Relaxed structures: P63/mmc SrAgP(10-10) on Fd-3m Si(110)

3 cells of SrAgP(10-10) on 5 of Si(110), with [1-21-3] along [1-11]; the film is strained by +0.6% and −4.7% in the plane and +1.5% along its normal. The learned potential PET-MAD placed the film on the substrate, for up to three pairs of terminations. DFT then relaxed up to 6 Å on each side of the interface, with the rest of the substrate held and the rest of the film rigid, and the same atoms of each slab alone.

The interface (36 Ag, 10 H, 36 P, 120 Si and 36 Sr atoms), relaxed in r2SCAN+rVV10:
238
Lattice="-7.6806 5.431 0 -3.8403 -10.862 0 0 0 60.48" pbc="T T F"
H -3.832 -8.639 6.702
H -9.589 -6.282 6.702
H -5.749 -6.282 6.702
H -7.672 -3.208 6.702
H -3.832 -3.208 6.702
H -9.589 -0.851 6.702
H -5.749 -0.851 6.702
H -1.909 -0.851 6.702
H -7.672 2.223 6.702
H -3.832 2.223 6.702
Si -3.832 -9.507 7.919
Si -9.593 -5.411 7.918
Si -5.753 -5.411 7.918
Si -1.913 -5.411 7.918
Si -7.672 -4.076 7.919
Si -3.832 -4.076 7.919
Si -5.753 0.02 7.918
Si -1.913 0.02 7.918
Si -7.672 1.355 7.919
Si -3.832 1.355 7.919
Si -7.675 -8.139 9.818
Si -3.834 -8.139 9.818
Si -9.594 -6.785 9.817
Si -5.754 -6.785 9.817
Si -7.675 -2.708 9.818
Si -3.834 -2.708 9.818
Si -9.594 -1.354 9.817
Si -5.754 -1.354 9.817
Si -1.913 -1.354 9.817
Si -7.675 2.723 9.818
Si -3.836 -9.503 11.731
Si -9.598 -5.427 11.732
Si -5.758 -5.427 11.732
Si -1.918 -5.427 11.732
Si -7.677 -4.072 11.731
Si -3.836 -4.072 11.731
Si -5.758 0.004 11.732
Si -1.918 0.004 11.732
Si -7.677 1.359 11.731
Si -3.836 1.359 11.731
Si -3.84 -8.147 13.645
Si -5.76 -6.789 13.645
Si -7.681 -2.716 13.645
Si -3.84 -2.716 13.645
Si -9.601 -1.358 13.645
Si -5.76 -1.358 13.645
Si -1.92 -1.358 13.645
Si -7.681 2.716 13.645
Si -3.84 2.716 13.645
Si -5.76 4.073 13.645
Si -3.84 -9.504 15.566
Si -9.601 -5.431 15.566
Si -5.76 -5.431 15.566
Si -1.92 -5.431 15.566
Si -7.681 -4.073 15.566
Si -3.84 -4.073 15.566
Si -5.76 0 15.566
Si -1.92 0 15.566
Si -7.681 1.358 15.566
Si -3.84 1.358 15.566
Si -3.84 -8.147 17.486
Si -5.76 -6.789 17.486
Si -7.681 -2.716 17.486
Si -3.84 -2.716 17.486
Si -9.601 -1.358 17.486
Si -5.76 -1.358 17.486
Si -1.92 -1.358 17.486
Si -7.681 2.716 17.486
Si -3.84 2.715 17.486
Si -5.76 4.073 17.486
Si -3.84 -9.504 19.406
Si -9.601 -5.431 19.406
Si -5.76 -5.431 19.406
Si -1.92 -5.431 19.406
Si -7.681 -4.073 19.406
Si -3.84 -4.073 19.406
Si -5.76 0 19.406
Si -1.92 0 19.406
Si -7.681 1.358 19.406
Si -3.84 1.358 19.406
Si -3.84 -8.147 21.326
Si -5.76 -6.789 21.326
Si -7.681 -2.716 21.326
Si -3.84 -2.716 21.326
Si -9.601 -1.358 21.326
Si -5.76 -1.358 21.326
Si -1.92 -1.358 21.326
Si -7.681 2.716 21.326
Si -3.84 2.715 21.326
Si -5.76 4.073 21.326
Si -3.84 -9.504 23.246
Si -9.601 -5.431 23.246
Si -5.76 -5.431 23.246
Si -1.92 -5.431 23.246
Si -7.681 -4.073 23.246
Si -3.84 -4.073 23.246
Si -5.76 0 23.246
Si -1.92 0 23.246
Si -7.681 1.358 23.246
Si -3.84 1.358 23.246
Si -3.83 -2.68 25.141
Si -9.603 -1.403 25.121
Si -3.861 -8.148 25.162
Si -5.772 -6.783 25.162
Si -7.685 -2.757 25.216
Si -5.772 -1.372 25.17
Si -1.921 -1.326 25.19
Si -7.684 2.729 25.163
Si -3.843 2.707 25.178
Si -5.755 4.066 25.168
Si -3.828 -9.52 27.047
Si -3.851 -4.073 27.033
Si -9.594 0.015 27.005
Si -9.661 -5.486 27.108
Si -5.768 -5.416 27.082
Si -5.718 0 27.098
Si -1.921 0.023 27.122
Si -7.661 1.348 27.079
Si -7.735 -4.118 27.157
Si -3.82 1.413 27.152
Si -9.642 -1.668 28.627
Si -5.605 -6.839 28.946
Si -3.733 -2.595 28.875
Si -5.783 -1.551 28.941
Si -7.738 -7.912 29.004
Si -7.776 2.764 28.981
Si -3.837 -8.386 29.091
Si -1.897 -1.194 29.135
Si -9.688 -6.598 29.183
Si -7.718 -2.825 29.164
Ag -2.829 -4.916 29.654
Ag -6.156 0.764 29.717
P -5.002 -5.643 30.792
P -8.408 1.179 30.785
P -4.134 1.913 31.002
Sr -1.352 0.796 31.485
Sr -7.825 -4.86 31.582
Ag -6.283 -7.392 32.002
Sr -9.642 -1.786 31.96
Sr -7.007 3.537 32.102
Sr -3.642 -3.371 32.181
Sr -5.528 -0.229 32.415
P -10.333 -4.522 33.372
Ag -8.417 0.983 33.352
Ag -4.558 -6.196 33.543
P -6.499 -2.771 33.479
Ag -4.442 2.631 33.549
P -2.638 -0.967 33.55
P -2.58 -5.418 34.722
Ag -8.428 -3.655 34.698
Ag -0.701 0.015 34.69
Ag -4.568 -1.876 34.828
P -6.45 1.774 34.755
P -6.448 -7.219 34.859
Sr -3.592 -8.156 36.025
Sr -9.354 -6.347 36.025
Sr -5.514 -4.537 36.025
Sr -1.674 -2.726 36.025
Sr -7.432 -0.915 36.025
Sr -3.592 0.896 36.025
Ag -6.474 -7.25 37.318
Ag -2.634 -5.44 37.318
P -8.391 -3.633 37.28
P -4.551 -1.823 37.28
P -0.71 -0.012 37.28
Ag -6.474 1.801 37.318
P -4.552 -6.347 38.631
Ag -10.313 -4.534 38.594
Ag -6.473 -2.724 38.594
Ag -2.633 -0.914 38.594
P -8.393 0.894 38.631
P -4.553 2.705 38.631
Sr -5.512 -9.061 39.887
Sr -7.434 -5.442 39.887
Sr -3.594 -3.632 39.887
Sr -9.353 -1.82 39.887
Sr -5.512 -0.01 39.887
Sr -7.434 3.61 39.887
P -10.311 -4.538 41.142
P -6.471 -2.728 41.142
P -2.63 -0.918 41.142
Ag -4.554 -6.345 41.18
Ag -8.395 0.896 41.18
Ag -4.554 2.706 41.18
P -6.473 -7.252 42.493
P -2.632 -5.442 42.493
Ag -8.393 -3.629 42.456
Ag -4.553 -1.819 42.456
Ag -0.713 -0.008 42.456
P -6.473 1.799 42.493
Sr -3.592 -8.156 43.749
Sr -9.354 -6.347 43.749
Sr -5.514 -4.537 43.749
Sr -1.674 -2.726 43.749
Sr -7.432 -0.915 43.749
Sr -3.592 0.896 43.749
Ag -6.474 -7.25 45.042
Ag -2.634 -5.44 45.042
P -8.391 -3.633 45.004
P -4.551 -1.823 45.004
P -0.71 -0.012 45.004
Ag -6.474 1.801 45.042
Ag -10.313 -4.534 46.318
Ag -6.473 -2.724 46.318
Ag -2.633 -0.914 46.318
P -4.552 -6.347 46.355
P -8.393 0.894 46.355
P -4.553 2.705 46.355
Sr -5.512 -9.061 47.611
Sr -7.434 -5.442 47.611
Sr -3.594 -3.632 47.611
Sr -9.353 -1.82 47.611
Sr -5.512 -0.01 47.611
Sr -7.434 3.61 47.611
Ag -4.551 -6.346 48.902
P -10.314 -4.536 48.862
P -6.473 -2.726 48.862
P -2.633 -0.916 48.862
Ag -8.391 0.895 48.902
Ag -4.551 2.705 48.902
Ag -8.396 -3.627 50.16
Ag -4.556 -1.817 50.16
Ag -0.716 -0.006 50.16
P -6.47 -7.253 50.293
P -2.63 -5.443 50.293
P -6.47 1.798 50.293
Sr -3.565 -8.129 51.415
Sr -9.378 -6.374 51.41
Sr -5.538 -4.564 51.41
Sr -1.698 -2.754 51.41
Sr -7.406 -0.887 51.415
Sr -3.566 0.923 51.415
P -8.383 -3.641 52.697
P -4.543 -1.831 52.697
P -0.702 -0.021 52.697
Ag -10.309 -4.537 53.779
Ag -6.469 -2.726 53.779
Ag -2.629 -0.916 53.779

The strained slab of P63/mmc SrAgP(10-10) alone (36 Ag, 36 P and 36 Sr atoms), relaxed in r2SCAN+rVV10:
108
Lattice="-7.6806 5.431 0 -3.8403 -10.862 0 0 0 38.4" pbc="T T F"
Ag -6.497 -7.233 7.239
Ag -2.656 -5.423 7.239
Ag -6.497 1.818 7.239
P -4.571 -6.337 8.322
P -8.412 0.904 8.322
P -4.571 2.714 8.322
Sr -5.562 -9.072 9.606
Sr -7.436 -5.397 9.605
Sr -3.596 -3.586 9.605
Sr -9.403 -1.831 9.606
Sr -5.562 -0.02 9.606
Sr -7.436 3.655 9.605
P -10.339 -4.518 10.724
P -6.498 -2.708 10.724
P -2.658 -0.898 10.724
Ag -4.579 -6.327 10.859
Ag -8.419 0.914 10.859
Ag -4.579 2.725 10.859
Ag -8.419 -3.613 12.116
Ag -4.579 -1.803 12.116
Ag -0.738 0.007 12.116
P -6.499 -7.232 12.157
P -2.659 -5.422 12.157
P -6.499 1.819 12.157
Sr -3.618 -8.138 13.407
Sr -9.381 -6.328 13.407
Sr -5.54 -4.518 13.407
Sr -1.7 -2.708 13.407
Sr -7.459 -0.896 13.407
Sr -3.618 0.914 13.407
Ag -6.501 -7.232 14.7
Ag -2.66 -5.422 14.7
P -8.417 -3.614 14.662
P -4.577 -1.804 14.662
P -0.737 0.006 14.662
Ag -6.501 1.82 14.7
P -4.579 -6.328 16.013
Ag -10.34 -4.516 15.976
Ag -6.499 -2.705 15.976
Ag -2.659 -0.895 15.976
P -8.419 0.913 16.013
P -4.579 2.723 16.013
Sr -5.539 -9.043 17.269
Sr -7.46 -5.423 17.269
Sr -3.62 -3.613 17.269
Sr -9.379 -1.801 17.269
Sr -5.539 0.009 17.269
Sr -7.46 3.628 17.269
P -10.337 -4.52 18.524
P -6.497 -2.709 18.524
P -2.657 -0.899 18.524
Ag -4.58 -6.327 18.562
Ag -8.421 0.915 18.562
Ag -4.58 2.725 18.562
Ag -8.42 -3.61 19.838
Ag -4.579 -1.8 19.838
Ag -0.739 0.01 19.838
P -6.499 -7.234 19.875
P -2.659 -5.423 19.875
P -6.499 1.818 19.875
Sr -3.618 -8.138 21.131
Sr -9.381 -6.328 21.131
Sr -5.54 -4.518 21.131
Sr -1.7 -2.708 21.131
Sr -7.459 -0.896 21.131
Sr -3.618 0.914 21.131
Ag -6.501 -7.232 22.424
Ag -2.66 -5.422 22.424
P -8.417 -3.614 22.386
P -4.577 -1.804 22.386
P -0.737 0.006 22.386
Ag -6.501 1.82 22.424
P -4.579 -6.328 23.737
Ag -10.34 -4.516 23.7
Ag -6.499 -2.705 23.7
Ag -2.659 -0.895 23.7
P -8.419 0.913 23.737
P -4.579 2.723 23.737
Sr -5.539 -9.043 24.993
Sr -7.46 -5.423 24.993
Sr -3.62 -3.613 24.993
Sr -9.379 -1.801 24.993
Sr -5.539 0.009 24.993
Sr -7.46 3.628 24.993
P -10.34 -4.518 26.244
P -6.5 -2.707 26.244
P -2.659 -0.897 26.244
Ag -4.577 -6.328 26.284
Ag -8.418 0.914 26.284
Ag -4.577 2.724 26.284
Ag -8.423 -3.608 27.542
Ag -4.582 -1.798 27.542
Ag -0.742 0.012 27.542
P -6.496 -7.235 27.675
P -2.656 -5.424 27.675
P -6.496 1.817 27.675
Sr -3.592 -8.11 28.797
Sr -9.404 -6.356 28.792
Sr -5.564 -4.545 28.792
Sr -1.724 -2.735 28.792
Sr -7.432 -0.869 28.797
Sr -3.592 0.942 28.797
P -8.409 -3.623 30.078
P -4.569 -1.812 30.078
P -0.729 -0.002 30.078
Ag -10.336 -4.518 31.161
Ag -6.495 -2.708 31.161
Ag -2.655 -0.897 31.161
